Relaxed structures: In0.125Al0.6875Ga0.1875N/GaN on In0.1875Ga0.8125N(0001)

Each layer is strained to the substrate's lattice, and an alloy is one quasirandom cell.

Bulk In0.125Al0.6875Ga0.1875N, strained in its (0001) plane (11 Al, 3 Ga, 2 In and 16 N atoms), relaxed in r2SCAN+rVV10:
32
Lattice="6.5 0 0 -3.25 5.6292 0 0 0 10.1035" pbc="T T T"
N 1.725 1.005 0.477
N 0.138 3.825 0.501
N 4.781 0.84 0.559
N 3.115 3.718 0.576
In -0.005 1.876 1.237
Ga 3.246 1.869 1.216
In -1.621 4.692 1.221
Al 1.611 4.688 1.209
N 3.248 1.829 3.221
N 1.581 4.713 3.161
N 0 1.876 3.398
N -1.585 4.715 3.38
Al 4.863 0.925 3.821
Ga 3.229 3.747 3.806
Al 1.635 0.947 3.87
Al 0.017 3.76 3.857
N 4.866 0.929 5.73
N 1.636 0.986 5.763
N 0.05 3.739 5.751
N 3.205 3.729 5.763
Al -0.006 1.875 6.29
Al 3.261 1.876 6.304
Ga -1.626 4.687 6.304
Al 1.628 4.698 6.306
N -0.013 1.873 8.204
N 3.266 1.884 8.191
N 1.635 4.699 8.186
N -1.632 4.683 8.27
Al 1.642 0.956 8.719
Al 0.026 3.76 8.735
Al 4.859 0.925 8.757
Al 3.224 3.741 8.769

Bulk GaN, strained in its (0001) plane (GaN), relaxed in r2SCAN+rVV10:
{"group": "P6_3mc", "cell": {"a": 3.25, "c": 5.129}, "sites": [["Ga", "2b", "1/3", "2/3", 0.2466], ["N", "2b", "1/3", "2/3", 0.6284]]}

A superlattice of the two layers (15 Al, 29 Ga, 4 In and 48 N atoms), relaxed in r2SCAN:
96
Lattice="6.5 0 0 -3.25 5.6292 0 0 0 30.5411" pbc="T T T"
N 1.723 0.997 0.531
N 4.776 0.836 0.62
N 3.109 3.715 0.634
N 0.134 3.827 0.556
In -0.008 1.875 1.275
Ga 3.242 1.866 1.259
In -1.626 4.686 1.269
Al 1.608 4.687 1.258
N 1.578 4.712 3.197
N 3.245 1.827 3.253
N -0.001 1.875 3.429
N -1.587 4.715 3.416
Ga 3.226 3.745 3.841
Al 1.632 0.946 3.904
Al 4.862 0.925 3.854
Al 0.015 3.759 3.892
N 4.865 0.929 5.75
N 1.636 0.987 5.786
N 0.05 3.739 5.774
N 3.204 3.729 5.785
Al -0.007 1.875 6.312
Al 3.26 1.876 6.326
Ga -1.626 4.687 6.328
Al 1.628 4.698 6.327
N -0.013 1.873 8.214
N 3.268 1.884 8.201
N 1.636 4.7 8.196
N -1.632 4.683 8.281
Al 1.643 0.957 8.729
Al 0.028 3.76 8.746
Al 4.859 0.925 8.769
Al 3.223 3.741 8.78
N 1.728 1.006 10.579
N 0.141 3.826 10.604
N 4.782 0.84 10.664
N 3.114 3.718 10.678
In -0.002 1.877 11.338
Ga 3.247 1.87 11.32
In -1.621 4.692 11.317
Al 1.613 4.689 11.315
N 3.25 1.833 13.314
N 1.584 4.713 13.257
N 0.003 1.878 13.486
N -1.584 4.716 13.463
Al 4.866 0.927 13.908
Ga 3.233 3.75 13.906
Al 0.017 3.763 13.946
Al 1.637 0.946 13.956
N 1.637 0.946 15.836
N 4.867 0.93 15.805
N 0.016 3.761 15.83
N 3.243 3.751 15.857
Ga -0.001 1.877 16.416
Ga 3.256 1.873 16.444
Ga -1.617 4.695 16.425
Ga 1.625 4.697 16.451
N -0.001 1.876 18.379
N 3.255 1.876 18.395
N -1.622 4.692 18.384
N 1.627 4.695 18.399
Ga 1.625 0.939 18.979
Ga 4.879 0.941 18.991
Ga 0 3.752 18.981
Ga 3.254 3.755 18.985
N 1.625 0.939 20.935
N 4.877 0.94 20.944
N 0.001 3.752 20.937
N 3.252 3.754 20.94
Ga 0.003 1.878 21.536
Ga 3.249 1.877 21.533
Ga -1.623 4.693 21.533
Ga 1.625 4.691 21.533
N 0.003 1.877 23.491
N 3.248 1.875 23.489
N -1.623 4.693 23.489
N 1.624 4.69 23.489
Ga 1.625 0.937 24.091
Ga 4.876 0.939 24.077
Ga -0.001 3.753 24.088
Ga 3.252 3.754 24.077
N 4.876 0.939 26.03
N -0.003 3.751 26.045
N 3.252 3.753 26.029
N 1.623 0.936 26.051
Ga -0.007 1.874 26.643
Ga 3.256 1.88 26.624
Ga -1.631 4.685 26.645
Ga 1.63 4.693 26.619
N -0.014 1.871 28.606
N 3.259 1.882 28.574
N -1.638 4.68 28.61
N 1.631 4.693 28.565
Ga 1.639 0.947 29.154
Ga 4.854 0.921 29.197
Ga 3.224 3.742 29.204
Ga 0.017 3.761 29.169

A superlattice of the two layers (17 Al, 29 Ga, 2 In and 48 N atoms), relaxed in r2SCAN:
96
Lattice="6.5 0 0 -3.25 5.6292 0 0 0 30.5411" pbc="T T T"
N 3.25 1.83 0.71
N -0.001 1.875 0.73
N -1.588 4.713 0.718
N 1.585 4.714 0.709
Al 1.623 0.941 1.274
Al 4.876 0.939 1.271
Al 0.001 3.749 1.271
Ga 3.248 3.751 1.261
N 4.876 0.939 3.174
N 1.623 0.98 3.176
N 0.035 3.729 3.171
N 3.214 3.731 3.209
Al -0.006 1.874 3.747
Al 3.256 1.873 3.739
Al 1.624 4.696 3.734
Ga -1.626 4.688 3.758
N 3.26 1.879 5.629
N 1.629 4.696 5.621
N -0.011 1.873 5.655
N -1.632 4.684 5.719
Al 4.855 0.922 6.204
Al 1.642 0.955 6.181
Al 3.219 3.739 6.216
Al 0.026 3.76 6.195
N 1.724 1.003 8.039
N 4.781 0.838 8.111
N 3.113 3.718 8.128
N 0.138 3.824 8.062
In -0.007 1.874 8.806
Ga 3.247 1.869 8.78
In -1.624 4.689 8.791
Al 1.611 4.688 8.775
N 1.582 4.715 10.73
N 3.25 1.83 10.788
N -0.001 1.876 10.968
N -1.586 4.715 10.951
Al 1.637 0.948 11.444
Al 4.863 0.925 11.403
Ga 3.227 3.746 11.392
Al 0.019 3.762 11.434
N 4.865 0.929 13.317
N 1.639 0.989 13.331
N 0.054 3.742 13.324
N 3.205 3.73 13.353
Al 0.002 1.878 13.867
Al 3.255 1.873 13.901
Ga -1.618 4.694 13.882
Al 1.624 4.697 13.906
N -0.002 1.877 15.777
N 3.256 1.877 15.797
N -1.623 4.692 15.84
N 1.627 4.696 15.8
Ga 1.624 0.947 16.415
Ga 4.879 0.941 16.417
Ga 0.006 3.748 16.417
Ga 3.248 3.751 16.42
N 1.625 0.942 18.384
N 4.877 0.94 18.385
N 0.003 3.751 18.385
N 3.249 3.752 18.387
Ga 0.001 1.877 18.995
Ga 3.251 1.877 18.992
Ga -1.624 4.692 18.985
Ga 1.626 4.692 18.991
N 0 1.877 20.962
N 3.251 1.877 20.96
N -1.624 4.692 20.956
N 1.625 4.692 20.959
Ga 1.626 0.938 21.564
Ga 4.875 0.938 21.565
Ga 0 3.754 21.564
Ga 3.251 3.754 21.563
N 1.626 0.938 23.532
N 4.875 0.938 23.533
N 0 3.754 23.532
N 3.25 3.753 23.532
Ga 0 1.877 24.135
Ga 3.25 1.877 24.139
Ga -1.625 4.691 24.139
Ga 1.625 4.691 24.139
N 0 1.877 26.102
N 3.249 1.877 26.107
N -1.626 4.691 26.107
N 1.625 4.69 26.107
Ga 1.623 0.939 26.709
Ga 4.876 0.939 26.709
Ga -0.001 3.751 26.709
Ga 3.25 3.753 26.716
N 1.622 0.939 28.677
N 4.877 0.939 28.674
N -0.001 3.75 28.677
N 3.25 3.753 28.687
Ga -0.001 1.876 29.292
Ga 3.25 1.871 29.284
Ga -1.622 4.693 29.288
Ga 1.621 4.694 29.284
